Relaxed structures: Sr2Au3Ag

Films of Sr2Au3Ag with (010) faces were cut to different thicknesses. Each has the bulk's composition, and bare surfaces. Indices refer to the conventional cell of the ordered crystal (Cm). The in-plane lattice was held at the bulk's, and all atoms relaxed.

The (010) surface of Sr2Au3Ag (Cm), 4.7 Å film, relaxed in r2SCAN:
12
Lattice="8.2462 0.0028 0 -0.0775 7.5923 0 0 0 15.3611" pbc="T T F"
Ag 7.126 5.184 6.205
Au 7.235 2.272 6.402
Au 1.748 1.503 6.531
Au 1.525 6.088 6.454
Sr 4.72 0.033 6.803
Sr 4.03 3.802 6.777
Sr 8.192 0.007 8.584
Sr 0.559 3.827 8.558
Au 5.832 5.301 8.83
Au 5.687 2.293 8.907
Au 3.073 6.066 8.959
Ag 3.041 1.387 9.156

The (010) surface of Sr2Au3Ag (Cm), 4.7 Å film, relaxed in PBEsol:
12
Lattice="8.1504 0.0004 0 -0.0787 7.4538 0 0 0 15.3611" pbc="T T F"
Ag 7.084 5.072 6.286
Au 7.169 2.238 6.452
Au 1.503 6.026 6.514
Au 1.677 1.437 6.582
Sr 3.929 3.728 6.719
Sr 4.709 0.029 6.755
Sr 8.043 0.002 8.642
Sr 0.595 3.755 8.606
Au 5.617 2.299 8.847
Au 5.713 5.164 8.779
Au 3.055 5.965 8.909
Ag 3.049 1.345 9.075

The (010) surface of Sr2Au3Ag (Cm), 7.1 Å film, relaxed in r2SCAN:
18
Lattice="8.2462 0.0028 0 -0.0775 7.5923 0 0 0 17.7221" pbc="T T F"
Ag 7.18 5.182 6.393
Au 1.607 1.514 6.517
Au 7.161 2.309 6.506
Au 1.562 6.114 6.556
Sr 4.719 7.586 6.646
Sr 4.027 3.786 6.695
Sr 0.024 0.014 8.861
Ag 3.027 1.506 8.861
Au 5.689 2.116 8.861
Sr 0.53 3.805 8.861
Au 5.861 5.464 8.861
Au 3.108 5.941 8.861
Sr 4.027 3.786 11.027
Sr 4.719 7.586 11.076
Au 1.607 1.514 11.205
Au 7.161 2.309 11.216
Au 1.562 6.114 11.166
Ag 7.18 5.182 11.329

The (010) surface of Sr2Au3Ag (Cm), 7.1 Å film, relaxed in PBEsol:
18
Lattice="8.1504 0.0004 0 -0.0787 7.4538 0 0 0 17.7221" pbc="T T F"
Ag 7.119 5.086 6.441
Au 1.579 1.45 6.53
Au 7.097 2.267 6.537
Au 1.548 6.038 6.57
Sr 3.94 3.716 6.686
Sr 4.687 7.449 6.666
Sr 8.137 0.01 8.861
Ag 2.99 1.447 8.861
Au 5.612 2.152 8.861
Sr 0.558 3.73 8.861
Au 5.761 5.287 8.861
Au 3.062 5.86 8.861
Sr 3.94 3.716 11.037
Sr 4.687 7.449 11.056
Au 1.579 1.45 11.192
Au 7.097 2.267 11.185
Au 1.548 6.038 11.152
Ag 7.119 5.086 11.282

The (010) surface of Sr2Au3Ag (Cm), 9.4 Å film, relaxed in r2SCAN:
24
Lattice="8.2462 0.0028 0 -0.0775 7.5923 0 0 0 20.0832" pbc="T T F"
Ag 7.206 5.189 6.346
Au 1.64 1.535 6.502
Au 7.141 2.26 6.493
Au 1.614 6.101 6.524
Sr 4.771 0.01 6.643
Sr 3.999 3.789 6.704
Sr 0.028 0.014 8.846
Sr 0.546 3.797 8.805
Au 5.821 5.452 8.753
Ag 3.006 1.478 8.914
Au 5.675 2.152 8.892
Au 3.072 5.983 8.929
Au 7.234 2.188 11.154
Sr 4.112 3.812 11.237
Ag 7.091 5.276 11.169
Au 1.513 5.947 11.191
Sr 4.708 0.002 11.278
Au 1.736 1.655 11.33
Sr 0.609 3.805 13.44
Sr 8.084 7.587 13.379
Au 5.776 2.306 13.56
Au 5.724 5.333 13.581
Au 2.98 6.055 13.59
Ag 3.122 1.392 13.738

The (010) surface of Sr2Au3Ag (Cm), 9.4 Å film, relaxed in PBEsol:
24
Lattice="8.1504 0.0004 0 -0.0787 7.4538 0 0 0 20.0832" pbc="T T F"
Ag 7.148 5.086 6.396
Au 1.598 1.465 6.533
Au 7.084 2.24 6.529
Au 1.588 6.037 6.559
Sr 4.756 0.007 6.688
Sr 3.904 3.716 6.695
Sr 0.569 3.727 8.826
Au 5.731 5.266 8.764
Sr 8.144 0.011 8.859
Ag 2.979 1.427 8.913
Au 5.612 2.186 8.885
Au 3.033 5.893 8.931
Au 7.147 2.167 11.153
Sr 4.03 3.738 11.224
Ag 7.015 5.154 11.17
Au 1.498 5.912 11.198
Sr 4.684 0 11.258
Au 1.695 1.538 11.319
Sr 0.641 3.734 13.395
Sr 7.939 7.443 13.388
Au 5.702 2.31 13.524
Au 5.634 5.192 13.551
Au 2.969 5.966 13.555
Ag 3.112 1.359 13.687
